Relaxed structures: C2/m CuAl(001) on Cmcm SnSe(010)

3 cells of CuAl(001) on 4 of SnSe(010), with [130] along [001]; the film is strained by +0.6% and −1.6% in the plane and +0.3% along its normal. The learned potential PET-MAD placed the film on the substrate, for up to three pairs of terminations. DFT then relaxed up to 6 Å on each side of the interface, with the rest of the substrate held and the rest of the film rigid, and the same atoms of each slab alone.

The interface (45 Al, 45 Cu, 32 Se and 32 Sn atoms), relaxed in r2SCAN+rVV10:
154
Lattice="8.4568 0 0 0 8.5105 0 0 0 51.84" pbc="T T F"
Sn 0.921 4.089 6.819
Sn 5.149 4.089 6.819
Sn 0.921 8.344 6.819
Sn 5.149 8.344 6.819
Se 3.192 2.057 7.065
Se 7.42 2.057 7.065
Se 3.192 6.312 7.065
Se 7.42 6.312 7.065
Se 1.073 4.179 9.52
Se 5.301 4.179 9.52
Se 1.073 8.434 9.52
Se 5.301 8.434 9.52
Sn 3.019 1.94 9.768
Sn 7.248 1.94 9.768
Sn 3.019 6.195 9.768
Sn 7.248 6.195 9.768
Sn 1.057 2.128 12.756
Sn 5.285 2.128 12.756
Sn 1.057 6.383 12.756
Sn 5.285 6.383 12.756
Se 3.171 0 13.002
Se 7.4 0 13.002
Se 3.171 4.255 13.002
Se 7.4 4.255 13.002
Se 1.057 2.128 15.462
Se 5.285 2.128 15.462
Se 1.057 6.383 15.462
Se 5.285 6.383 15.462
Sn 3.171 0 15.708
Sn 7.4 0 15.708
Sn 3.171 4.255 15.708
Sn 7.4 4.255 15.708
Sn 1.057 0 18.625
Sn 5.285 0 18.625
Sn 1.057 4.255 18.625
Sn 5.285 4.255 18.625
Se 3.171 2.128 18.871
Se 7.4 2.128 18.871
Se 3.171 6.383 18.871
Se 7.4 6.383 18.871
Se 1.057 0 21.331
Se 5.285 0 21.331
Se 1.057 4.255 21.331
Se 5.285 4.255 21.331
Sn 3.171 2.128 21.577
Sn 7.4 2.128 21.577
Sn 3.171 6.383 21.577
Sn 7.4 6.383 21.577
Sn 5.411 2.379 24.399
Sn 1.117 6.691 24.433
Sn 1.278 2.238 24.478
Sn 5.586 6.571 24.51
Se 3.117 0.121 24.708
Se 7.37 4.388 24.729
Se 3.268 4.251 24.77
Se 7.532 8.506 24.95
Se 5.373 2.127 27.089
Se 1.154 6.326 27.222
Se 1.058 2.305 27.29
Se 5.23 6.515 27.3
Sn 3.192 4.443 27.443
Sn 3.436 0.086 27.458
Sn 7.623 4.28 27.459
Sn 7.365 0.273 27.817
Cu 0.574 7.075 29.491
Cu 0.812 1.239 29.62
Cu 6.355 6.836 29.579
Cu 3.39 1.389 29.741
Cu 6.22 4.235 29.674
Cu 3.633 3.973 29.848
Al 7.791 2.675 30.861
Al 2.117 5.51 30.854
Al 4.952 8.317 30.866
Al 5.058 2.576 31.025
Al 7.826 5.505 30.976
Al 2.132 8.261 30.982
Al 7.735 8.371 31.211
Al 2.08 2.713 31.316
Al 4.909 5.541 31.297
Cu 3.691 1.081 32.629
Cu 6.294 1.315 32.599
Cu 6.523 3.934 32.634
Cu 0.614 4.204 32.596
Cu 0.86 6.779 32.647
Cu 3.433 7.021 32.592
Al 1.769 0.196 33.928
Al 8.172 2.273 33.886
Cu 2.159 2.65 33.936
Al 4.595 3.022 33.92
Al 2.527 5.105 33.878
Cu 4.965 5.473 33.934
Al 7.401 5.867 33.928
Al 5.343 7.936 33.887
Cu 7.791 8.318 33.929
Cu 6.229 1.388 35.196
Cu 0.591 4.225 35.196
Cu 3.41 7.062 35.196
Cu 3.671 1.107 35.291
Cu 6.49 3.944 35.291
Cu 0.852 6.78 35.291
Al 2.192 2.621 36.507
Al 5.011 5.457 36.507
Al 7.83 8.294 36.507
Al 7.819 2.616 36.743
Al 2.181 5.452 36.743
Al 5 8.289 36.743
Al 4.99 2.606 36.98
Al 7.809 5.443 36.98
Al 2.171 8.28 36.98
Cu 0.694 1.286 38.195
Cu 3.513 4.123 38.195
Cu 6.332 6.96 38.195
Cu 6.594 1.006 38.289
Cu 0.957 3.842 38.289
Cu 3.776 6.679 38.289
Al 2.603 2.191 39.533
Al 5.422 5.028 39.533
Al 8.241 7.865 39.533
Al 4.633 0.149 39.582
Cu 5.03 2.586 39.557
Al 7.452 2.986 39.582
Cu 7.848 5.423 39.557
Al 1.814 5.823 39.582
Cu 2.211 8.26 39.557
Cu 0.646 1.324 40.831
Cu 3.465 4.161 40.831
Cu 6.284 6.998 40.831
Cu 6.556 1.05 40.888
Cu 0.918 3.887 40.888
Cu 3.737 6.724 40.888
Al 5.059 2.558 42.085
Al 7.878 5.395 42.085
Al 2.24 8.232 42.085
Al 2.252 2.545 42.342
Al 5.071 5.382 42.342
Al 7.89 8.219 42.342
Al 7.872 2.559 42.587
Al 2.234 5.396 42.587
Al 5.053 8.233 42.587
Cu 1.055 0.92 43.933
Cu 3.558 1.237 43.865
Cu 3.874 3.756 43.933
Cu 6.377 4.074 43.865
Cu 6.693 6.593 43.933
Cu 0.739 6.911 43.865
Al 5.559 2.061 44.947
Al 8.378 4.898 44.947
Al 2.74 7.735 44.947
Al 7.534 0.076 45.097
Cu 7.95 2.494 45.075
Al 1.896 2.913 45.097
Cu 2.312 5.331 45.075
Al 4.715 5.749 45.097
Cu 5.131 8.168 45.075

The strained slab of C2/m CuAl(001) alone (45 Al and 45 Cu atoms), relaxed in r2SCAN+rVV10:
90
Lattice="8.4568 0 0 0 8.5105 0 0 0 28.8" pbc="T T F"
Cu 0.803 1.152 6.736
Cu 3.338 1.442 6.656
Cu 3.622 3.989 6.736
Cu 6.157 4.279 6.656
Cu 6.441 6.826 6.736
Cu 0.519 7.116 6.656
Al 7.748 2.681 7.801
Al 2.11 5.518 7.801
Al 4.929 8.355 7.801
Al 5.053 2.553 7.908
Al 7.871 5.39 7.908
Al 2.234 8.227 7.908
Al 2.052 2.735 8.238
Al 4.871 5.572 8.238
Al 7.69 8.409 8.238
Cu 3.668 1.109 9.595
Cu 6.244 1.356 9.579
Cu 6.487 3.946 9.595
Cu 0.606 4.193 9.579
Cu 0.849 6.783 9.595
Cu 3.425 7.03 9.579
Al 8.15 2.276 10.837
Al 2.512 5.113 10.837
Al 5.331 7.95 10.837
Al 1.753 0.2 10.875
Cu 2.135 2.654 10.894
Al 4.572 3.036 10.875
Cu 4.954 5.491 10.894
Al 7.39 5.873 10.875
Cu 7.772 8.328 10.894
Cu 6.208 1.401 12.157
Cu 0.571 4.237 12.157
Cu 3.39 7.074 12.157
Cu 3.651 1.119 12.252
Cu 6.47 3.956 12.252
Cu 0.832 6.793 12.252
Al 2.172 2.633 13.468
Al 4.991 5.47 13.468
Al 7.81 8.306 13.468
Al 7.799 2.628 13.704
Al 2.161 5.465 13.704
Al 4.98 8.302 13.704
Al 4.97 2.618 13.942
Al 7.788 5.455 13.942
Al 2.151 8.292 13.942
Cu 6.574 1.018 15.25
Cu 0.674 1.298 15.157
Cu 0.936 3.854 15.25
Cu 3.493 4.135 15.157
Cu 3.755 6.691 15.25
Cu 6.312 6.972 15.157
Al 4.613 0.161 16.543
Al 2.583 2.203 16.494
Cu 5.009 2.599 16.519
Al 7.432 2.998 16.543
Al 5.402 5.04 16.494
Cu 7.828 5.435 16.519
Al 1.794 5.835 16.543
Al 8.221 7.877 16.494
Cu 2.191 8.272 16.519
Cu 6.536 1.062 17.849
Cu 0.626 1.336 17.792
Cu 0.898 3.899 17.849
Cu 3.445 4.173 17.792
Cu 3.717 6.736 17.849
Cu 6.264 7.01 17.792
Al 5.038 2.57 19.046
Al 7.857 5.407 19.046
Al 2.22 8.244 19.046
Al 2.232 2.557 19.303
Al 5.051 5.394 19.303
Al 7.87 8.231 19.303
Al 7.851 2.572 19.549
Al 2.213 5.408 19.549
Al 5.032 8.245 19.549
Cu 3.538 1.249 20.826
Cu 6.357 4.086 20.826
Cu 0.719 6.923 20.826
Cu 1.035 0.932 20.894
Cu 3.854 3.769 20.894
Cu 6.673 6.605 20.894
Al 5.539 2.073 21.908
Al 8.358 4.91 21.908
Al 2.72 7.747 21.908
Cu 7.93 2.506 22.036
Cu 2.292 5.343 22.036
Cu 5.111 8.18 22.036
Al 7.514 0.088 22.059
Al 1.876 2.925 22.059
Al 4.695 5.761 22.059

The interface (45 Al, 45 Cu, 32 Se and 32 Sn atoms), relaxed in r2SCAN+rVV10:
154
Lattice="8.4568 0 0 0 8.5105 0 0 0 51.2" pbc="T T F"
Sn 0.921 4.089 6.506
Sn 5.149 4.089 6.506
Sn 0.921 8.344 6.506
Sn 5.149 8.344 6.506
Se 3.192 2.057 6.752
Se 7.42 2.057 6.752
Se 3.192 6.312 6.752
Se 7.42 6.312 6.752
Se 1.073 4.179 9.207
Se 5.301 4.179 9.207
Se 1.073 8.434 9.207
Se 5.301 8.434 9.207
Sn 3.019 1.94 9.455
Sn 7.248 1.94 9.455
Sn 3.019 6.195 9.455
Sn 7.248 6.195 9.455
Sn 1.057 2.128 12.443
Sn 5.285 2.128 12.443
Sn 1.057 6.383 12.443
Sn 5.285 6.383 12.443
Se 3.171 0 12.689
Se 7.4 0 12.689
Se 3.171 4.255 12.689
Se 7.4 4.255 12.689
Se 1.057 2.128 15.149
Se 5.285 2.128 15.149
Se 1.057 6.383 15.149
Se 5.285 6.383 15.149
Sn 3.171 0 15.395
Sn 7.4 0 15.395
Sn 3.171 4.255 15.395
Sn 7.4 4.255 15.395
Sn 1.057 0 18.312
Sn 5.285 0 18.312
Sn 1.057 4.255 18.312
Sn 5.285 4.255 18.312
Se 3.171 2.128 18.558
Se 7.4 2.128 18.558
Se 3.171 6.383 18.558
Se 7.4 6.383 18.558
Se 1.057 0 21.018
Se 5.285 0 21.018
Se 1.057 4.255 21.018
Se 5.285 4.255 21.018
Sn 3.171 2.128 21.264
Sn 7.4 2.128 21.264
Sn 3.171 6.383 21.264
Sn 7.4 6.383 21.264
Sn 5.471 2.42 24.125
Sn 1.368 2.297 24.151
Sn 5.624 6.579 24.154
Sn 1.209 6.713 24.168
Se 7.592 0.023 24.392
Se 3.176 0.175 24.421
Se 7.424 4.436 24.448
Se 3.353 4.265 24.486
Se 5.473 2.144 26.839
Se 1.085 2.337 26.975
Se 1.195 6.413 27.007
Se 5.337 6.61 26.964
Sn 3.49 0.154 27.168
Sn 7.511 0.27 27.226
Sn 7.661 4.365 27.182
Sn 3.284 4.521 27.193
Cu 0.891 1.327 29.345
Cu 6.47 6.974 29.296
Cu 0.533 7.313 29.253
Cu 3.354 1.644 29.408
Cu 6.185 4.479 29.381
Cu 3.773 4.058 29.603
Al 5.394 2.435 30.543
Al 8.136 5.36 30.529
Al 2.493 8.165 30.514
Al 7.381 0.425 30.551
Al 1.729 3.29 30.621
Al 4.547 6.114 30.615
Cu 4.936 0.033 30.656
Cu 7.776 2.891 30.663
Cu 2.118 5.727 30.673
Cu 3.407 1.604 31.926
Cu 6.212 4.434 31.916
Cu 0.569 7.287 31.88
Cu 0.828 1.359 31.96
Cu 6.458 7.028 31.955
Cu 3.628 4.204 32.058
Al 4.987 0.005 33.211
Al 7.809 2.849 33.213
Al 2.153 5.696 33.217
Al 2.161 0.003 33.411
Al 4.991 2.841 33.433
Al 7.801 5.687 33.413
Al 7.781 0.033 33.649
Al 2.15 2.868 33.678
Al 4.959 5.696 33.674
Cu 6.302 1.529 34.913
Cu 0.664 4.366 34.913
Cu 3.483 7.203 34.913
Cu 3.745 1.248 35.006
Cu 6.564 4.085 35.006
Cu 0.926 6.922 35.006
Al 1.784 0.392 36.3
Al 8.211 2.434 36.25
Cu 2.18 2.829 36.275
Al 4.603 3.229 36.3
Al 2.573 5.271 36.25
Cu 4.999 5.666 36.275
Al 7.422 6.066 36.3
Al 5.392 8.108 36.25
Cu 7.818 8.503 36.275
Cu 6.252 1.578 37.542
Cu 0.614 4.415 37.542
Cu 3.433 7.251 37.542
Cu 3.694 1.296 37.637
Cu 6.513 4.133 37.637
Cu 0.875 6.97 37.637
Al 2.215 2.81 38.853
Al 5.034 5.647 38.853
Al 7.853 8.484 38.853
Al 7.842 2.805 39.089
Al 2.204 5.642 39.089
Al 5.023 8.479 39.089
Al 5.013 2.795 39.327
Al 7.832 5.632 39.327
Al 2.194 8.469 39.327
Cu 0.718 1.472 40.538
Cu 3.537 4.309 40.538
Cu 6.356 7.145 40.538
Cu 6.623 1.199 40.593
Cu 0.986 4.035 40.593
Cu 3.805 6.872 40.593
Cu 5.069 2.764 41.843
Cu 7.888 5.6 41.843
Cu 2.25 8.437 41.843
Al 4.68 0.322 41.917
Al 2.635 2.377 41.878
Al 7.498 3.159 41.917
Al 5.454 5.213 41.878
Al 1.861 5.995 41.917
Al 8.273 8.05 41.878
Cu 6.602 1.224 43.23
Cu 0.695 1.492 43.176
Cu 0.964 4.061 43.23
Cu 3.514 4.329 43.176
Cu 3.783 6.897 43.23
Cu 6.332 7.165 43.176
Al 5.051 2.779 44.403
Al 7.87 5.616 44.403
Al 2.233 8.452 44.403
Al 2.313 2.696 44.814
Al 7.822 2.834 44.822
Al 5.131 5.532 44.814
Al 2.184 5.671 44.822
Al 7.95 8.369 44.814
Al 5.003 8.508 44.822

The strained slab of C2/m CuAl(001) alone (45 Al and 45 Cu atoms), relaxed in r2SCAN+rVV10:
90
Lattice="8.4568 0 0 0 8.5105 0 0 0 28.8" pbc="T T F"
Cu 0.921 1.266 6.696
Cu 3.304 1.707 6.666
Cu 3.74 4.103 6.696
Cu 6.123 4.544 6.666
Cu 6.559 6.939 6.696
Cu 0.485 7.381 6.666
Al 5.35 2.484 7.733
Al 8.169 5.321 7.734
Al 2.531 8.158 7.734
Al 7.352 0.469 7.774
Al 1.714 3.306 7.774
Al 4.533 6.143 7.774
Cu 4.933 0.067 7.916
Cu 7.752 2.904 7.916
Cu 2.114 5.741 7.916
Cu 0.814 1.374 9.247
Cu 3.399 1.611 9.196
Cu 3.633 4.211 9.247
Cu 6.218 4.448 9.196
Cu 6.452 7.048 9.247
Cu 0.581 7.285 9.196
Al 4.984 0.022 10.456
Al 7.803 2.859 10.456
Al 2.165 5.696 10.456
Al 2.171 0.009 10.651
Al 4.99 2.846 10.651
Al 7.809 5.683 10.651
Al 7.777 0.044 10.905
Al 2.139 2.881 10.905
Al 4.958 5.717 10.905
Cu 3.747 1.256 12.245
Cu 6.303 1.537 12.152
Cu 6.566 4.093 12.245
Cu 0.665 4.374 12.152
Cu 0.928 6.93 12.245
Cu 3.484 7.211 12.152
Cu 7.82 0 13.514
Al 1.786 0.4 13.539
Al 8.212 2.442 13.489
Cu 2.182 2.837 13.514
Al 4.605 3.237 13.539
Al 2.575 5.279 13.489
Cu 5.001 5.674 13.514
Al 7.424 6.074 13.539
Al 5.393 8.116 13.489
Cu 6.253 1.585 14.78
Cu 0.615 4.422 14.78
Cu 3.434 7.259 14.78
Cu 3.696 1.304 14.875
Cu 6.514 4.141 14.875
Cu 0.877 6.978 14.875
Al 2.217 2.818 16.091
Al 5.036 5.655 16.091
Al 7.855 8.492 16.091
Al 7.843 2.813 16.328
Al 2.206 5.65 16.328
Al 5.025 8.486 16.328
Al 5.014 2.803 16.565
Al 7.833 5.64 16.565
Al 2.195 8.477 16.565
Cu 6.625 1.206 17.832
Cu 0.719 1.48 17.777
Cu 0.987 4.043 17.832
Cu 3.538 4.316 17.777
Cu 3.806 6.88 17.832
Cu 6.357 7.153 17.777
Al 2.636 2.384 19.117
Cu 5.071 2.771 19.082
Al 5.455 5.221 19.117
Cu 7.89 5.608 19.082
Al 8.274 8.058 19.117
Cu 2.252 8.445 19.082
Al 4.681 0.329 19.155
Al 7.5 3.166 19.155
Al 1.862 6.003 19.155
Cu 0.696 1.5 20.414
Cu 3.515 4.336 20.414
Cu 6.334 7.173 20.414
Cu 6.604 1.232 20.468
Cu 0.966 4.068 20.468
Cu 3.784 6.905 20.468
Al 5.053 2.787 21.642
Al 7.872 5.623 21.642
Al 2.234 8.46 21.642
Al 5.005 0.005 22.06
Al 2.314 2.703 22.053
Al 7.824 2.842 22.06
Al 5.133 5.54 22.053
Al 2.186 5.678 22.06
Al 7.952 8.377 22.053

The interface (45 Al, 45 Cu, 32 Se and 32 Sn atoms), relaxed in r2SCAN+rVV10:
154
Lattice="8.4568 0 0 0 8.5105 0 0 0 51.84" pbc="T T F"
Sn 0.921 4.089 6.563
Sn 5.149 4.089 6.563
Sn 0.921 8.344 6.563
Sn 5.149 8.344 6.563
Se 3.192 2.057 6.809
Se 7.42 2.057 6.809
Se 3.192 6.312 6.809
Se 7.42 6.312 6.809
Se 1.073 4.179 9.264
Se 5.301 4.179 9.264
Se 1.073 8.434 9.264
Se 5.301 8.434 9.264
Sn 3.019 1.94 9.512
Sn 7.248 1.94 9.512
Sn 3.019 6.195 9.512
Sn 7.248 6.195 9.512
Sn 1.057 2.128 12.5
Sn 5.285 2.128 12.5
Sn 1.057 6.383 12.5
Sn 5.285 6.383 12.5
Se 3.171 0 12.746
Se 7.4 0 12.746
Se 3.171 4.255 12.746
Se 7.4 4.255 12.746
Se 1.057 2.128 15.206
Se 5.285 2.128 15.206
Se 1.057 6.383 15.206
Se 5.285 6.383 15.206
Sn 3.171 0 15.452
Sn 7.4 0 15.452
Sn 3.171 4.255 15.452
Sn 7.4 4.255 15.452
Sn 1.057 0 18.369
Sn 5.285 0 18.369
Sn 1.057 4.255 18.369
Sn 5.285 4.255 18.369
Se 3.171 2.128 18.615
Se 7.4 2.128 18.615
Se 3.171 6.383 18.615
Se 7.4 6.383 18.615
Se 1.057 0 21.075
Se 5.285 0 21.075
Se 1.057 4.255 21.075
Se 5.285 4.255 21.075
Sn 3.171 2.128 21.321
Sn 7.4 2.128 21.321
Sn 3.171 6.383 21.321
Sn 7.4 6.383 21.321
Sn 5.696 2.144 24.113
Sn 1.312 2.296 24.282
Sn 1.472 6.406 24.263
Sn 5.612 6.572 24.295
Se 7.558 0.037 24.488
Se 7.673 4.185 24.519
Se 3.298 4.309 24.543
Se 3.426 8.401 24.559
Se 5.47 2.134 26.813
Se 1.291 2.092 27.055
Se 5.572 6.356 27.092
Sn 3.452 0.174 27.252
Sn 7.498 0.223 27.341
Sn 7.662 4.301 27.263
Sn 3.459 4.367 27.275
Se 1.291 6.325 27.266
Al 1.585 5.977 29.824
Al 4.442 0.236 30.001
Cu 6.888 0.636 29.963
Al 7.248 3.107 29.956
Cu 1.238 3.501 30.094
Al 3.636 3.902 30.118
Cu 4.029 6.309 30.119
Al 6.428 6.725 30.074
Al 0.813 1.102 30.174
Cu 8.144 5.067 31.143
Cu 5.331 2.2 31.172
Cu 8.419 7.581 31.241
Cu 2.48 7.873 31.172
Cu 2.804 1.92 31.262
Cu 5.611 4.75 31.257
Al 6.936 0.58 32.49
Al 1.301 3.387 32.551
Al 4.151 6.251 32.564
Al 1.315 6.233 32.72
Al 4.101 0.582 32.772
Al 6.94 3.435 32.757
Al 1.302 0.556 33.045
Al 4.123 3.413 33.031
Al 6.955 6.25 33.028
Cu 8.264 2.077 34.236
Cu 2.627 4.917 34.248
Cu 5.454 7.754 34.239
Cu 5.711 1.817 34.307
Cu 0.07 4.659 34.318
Cu 2.882 7.49 34.319
Al 7.355 0.159 35.582
Cu 1.325 0.554 35.607
Al 3.748 0.954 35.632
Al 1.718 2.996 35.582
Cu 4.144 3.391 35.607
Al 6.567 3.791 35.632
Al 4.536 5.833 35.582
Cu 6.963 6.228 35.607
Al 0.929 6.627 35.632
Cu 8.215 2.139 36.873
Cu 2.577 4.976 36.873
Cu 5.396 7.813 36.873
Cu 5.657 1.858 36.968
Cu 0.02 4.694 36.968
Cu 2.838 7.531 36.968
Al 1.36 0.535 38.184
Al 4.179 3.372 38.184
Al 6.998 6.208 38.184
Al 6.987 0.53 38.421
Al 1.349 3.366 38.421
Al 4.168 6.203 38.421
Al 4.157 0.52 38.658
Al 6.976 3.357 38.658
Al 1.338 6.194 38.658
Cu 2.681 2.037 39.873
Cu 5.5 4.874 39.873
Cu 8.318 7.711 39.873
Cu 0.124 1.756 39.966
Cu 2.943 4.593 39.966
Cu 5.762 7.43 39.966
Al 1.78 0.1 41.205
Cu 4.202 0.498 41.218
Al 4.599 2.937 41.205
Cu 7.021 3.334 41.218
Al 7.418 5.774 41.205
Cu 1.383 6.171 41.218
Al 6.624 0.896 41.263
Al 0.986 3.733 41.263
Al 3.805 6.57 41.263
Cu 0.104 1.785 42.507
Cu 2.657 2.053 42.484
Cu 2.923 4.622 42.507
Cu 5.476 4.889 42.484
Cu 5.742 7.459 42.507
Cu 8.295 7.726 42.484
Al 4.277 0.417 43.803
Al 7.096 3.254 43.803
Al 1.458 6.091 43.803
Al 1.307 0.573 44.141
Al 4.126 3.409 44.141
Al 6.945 6.246 44.141
Al 7.041 0.471 44.245
Al 1.403 3.308 44.245
Al 4.222 6.145 44.245
Cu 5.547 1.981 45.319
Cu 8.366 4.818 45.319
Cu 2.728 7.654 45.319
Cu 2.992 1.713 45.389
Cu 5.811 4.55 45.389
Cu 0.173 7.387 45.389

The strained slab of C2/m CuAl(001) alone (45 Al and 45 Cu atoms), relaxed in r2SCAN+rVV10:
90
Lattice="8.4568 0 0 0 8.5105 0 0 0 28.8" pbc="T T F"
Al 4.509 0.183 6.662
Cu 6.916 0.6 6.702
Al 7.328 3.02 6.662
Cu 1.278 3.436 6.702
Al 1.69 5.857 6.662
Cu 4.097 6.273 6.702
Al 0.853 1.03 6.817
Al 3.672 3.867 6.817
Al 6.491 6.704 6.817
Cu 5.363 2.162 7.818
Cu 8.182 4.999 7.818
Cu 2.545 7.836 7.818
Cu 2.839 1.867 7.908
Cu 5.658 4.704 7.908
Cu 0.02 7.54 7.908
Al 6.987 0.53 9.188
Al 1.349 3.367 9.188
Al 4.168 6.204 9.188
Al 4.163 0.534 9.424
Al 6.981 3.371 9.424
Al 1.344 6.208 9.424
Al 1.351 0.525 9.702
Al 4.17 3.362 9.702
Al 6.989 6.199 9.702
Cu 8.312 2.034 10.922
Cu 2.674 4.871 10.922
Cu 5.493 7.708 10.922
Cu 5.752 1.772 10.985
Cu 0.114 4.609 10.985
Cu 2.933 7.445 10.985
Al 7.4 0.114 12.256
Cu 1.37 0.509 12.281
Al 3.792 0.908 12.305
Al 1.762 2.95 12.256
Cu 4.189 3.345 12.281
Al 6.612 3.745 12.305
Al 4.581 5.787 12.256
Cu 7.008 6.182 12.281
Al 0.974 6.582 12.305
Cu 8.26 2.094 13.547
Cu 2.622 4.931 13.547
Cu 5.441 7.768 13.547
Cu 5.702 1.812 13.642
Cu 0.065 4.649 13.642
Cu 2.883 7.486 13.642
Al 1.405 0.489 14.858
Al 4.224 3.326 14.858
Al 7.043 6.163 14.858
Al 7.031 0.484 15.095
Al 1.393 3.321 15.095
Al 4.212 6.158 15.095
Al 4.202 0.474 15.332
Al 7.021 3.311 15.332
Al 1.383 6.148 15.332
Cu 2.725 1.992 16.547
Cu 5.544 4.829 16.547
Cu 8.363 7.665 16.547
Cu 0.169 1.711 16.64
Cu 2.988 4.548 16.64
Cu 5.807 7.385 16.64
Al 1.825 0.055 17.879
Cu 4.247 0.452 17.892
Al 6.669 0.851 17.936
Al 4.644 2.892 17.879
Cu 7.065 3.289 17.892
Al 1.031 3.688 17.936
Al 7.463 5.729 17.879
Cu 1.427 6.126 17.892
Al 3.85 6.525 17.936
Cu 0.149 1.74 19.181
Cu 2.702 2.007 19.158
Cu 2.968 4.577 19.181
Cu 5.521 4.844 19.158
Cu 5.787 7.414 19.181
Cu 8.34 7.681 19.158
Al 4.322 0.372 20.476
Al 7.141 3.208 20.476
Al 1.503 6.045 20.476
Al 1.352 0.527 20.814
Al 4.171 3.364 20.814
Al 6.99 6.201 20.814
Al 7.086 0.426 20.919
Al 1.448 3.263 20.919
Al 4.267 6.1 20.919
Cu 5.592 1.935 21.992
Cu 8.411 4.772 21.992
Cu 2.773 7.609 21.992
Cu 3.037 1.668 22.062
Cu 5.856 4.505 22.062
Cu 0.218 7.342 22.062
